Trigonal LiFeHfZrO6 from first principles

LiFeHfZrO6 was built from LiFeTi2O6 (R3; itself a constructed crystal) by replacing 50% of the Ti by Hf in an ordered pattern, then replacing Ti by Zr.

We optimised the atoms and lattice with plane-wave HSE06 in our DFT code, keeping the symmetry. For comparison we relaxed it with r2SCAN (our DFT code) and the machine-learned potential PET-OMat-S.

Computing times, on virtual CPUs of a shared AMD EPYC server
Method | k-points | One run
HSE06 (our DFT code) | 7×7×7 | 3.7 min on 8 CPUs
r2SCAN (our DFT code) | 7×7×7 | 2.3 min on 1 CPU
r2SCAN+rVV10 (our DFT code) | 7×7×7 | 87 s on 1 CPU
TASK (VASP) | 7×7×7 | not given
HSEsol (VASP) | 3×3×3 | not given
HSE06+BSE (VASP) | 6×6×6 | not given
PET-OMat-S | n/a | under 1 s on 1 CPU
PBEsol+DMFT (w2dynamics) | 8×8×8 | not given
One run is the wall time to compute the 10-atom cell from scratch, at fixed geometry with those k-points, plus any analysis of its bands, orbitals and charges, which differs between methods. Semilocal runs correct the energies, forces and stresses of HSEsol (VASP) for a coarse k-mesh, and a single run's time leaves them out. The time of a method with +BSE in its name includes its semilocal bands and screening, but not the run whose gap it borrows. DMFT's k-points and times are for primitive cells, which can have fewer atoms, and one run covers its bands and all the iterations of its loop.

Bulk LiFeHfZrO6 was computed with parallel spins. At its relaxed geometry under PBEsol, one antiparallel start ends within 15 meV per magnetic atom, so the true order is left open.

The crystal is trigonal, R3 (No. 146, hexagonal axes), with a = 5.325 Å, c = 13.964 Å. Its sites are Li 3a (0, 0, 0.0054); O 9b (0.3429, 0.0245, 0.2175), 9b (0.0331, 0.6408, 0.0544); Hf 3a (0, 0, 0.4953); Zr 3a (0, 0, 0.7837); Fe 3a (0, 0, 0.2844).

At 0 K, PET-OMat-S finds no imaginary vibration in a supercell of 80 atoms.

Property | Method and value
Band gap (eV) | HSE06 gives 3.90, r2SCAN gives 2.02
Formation energy (eV/atom) | HSE06 gives −2.826, r2SCAN gives −2.901
Spin moment per atom (μB) | HSE06 gives 0.50, r2SCAN gives 0.50
Volume per atom (Å³) | HSE06 gives 11.43, r2SCAN gives 11.44, PET-OMat-S gives 11.71
Bulk modulus (GPa) | PET-OMat-S gives 130

PBEsol in the program VASP disagrees on the band gap, giving 0.90 eV. Local-orbital PBEsol in the program SIESTA disagrees on the band gap, giving 0.94 eV. Dynamical mean-field theory (PBEsol+DMFT in w2dynamics; U = 7.2 eV and J = 0.82 eV on Fe d; a static U of 8 eV on O p) describes the paramagnet at 600 K. Such results depend on U and J, and a gap is typically 0.6 eV off. The paramagnet is an insulator, whose states are 40% Fe d just below the gap and 35% just above. It has a gap of about 4.1 eV and unscreened d moments of up to 4.7 μB. Excitons were added by the Bethe-Salpeter equation (HSE06+BSE, in VASP), on r2SCAN bands moved rigidly to the gap of HSE06. In tests, such excitons' binding energies lay 10 to 90% above those of published calculations. The ions are held still. In a polar crystal their screening weakens the real binding, at times severalfold if it is well under 1 eV. In a magnet the binding energy is rough, and excitons that flip a spin are left out. The equation's k-mesh and limited bands can put its refractive index 5% off, or 10% near the absorption edge. HSE06's gap is often 1 to 3 eV too narrow in a wide-gap crystal, and about 1 eV in a thin film, which puts the excitons too low by as much, and an index up to 15% too high. In HSE06+BSE, the lowest direct exciton's binding energy is 1.02 eV, the lowest bright exciton's energy is 3.72 eV and the mean refractive index at 589 nm is 2.13. The binding energy counts from the smallest direct gap, and that exciton is dark or weak.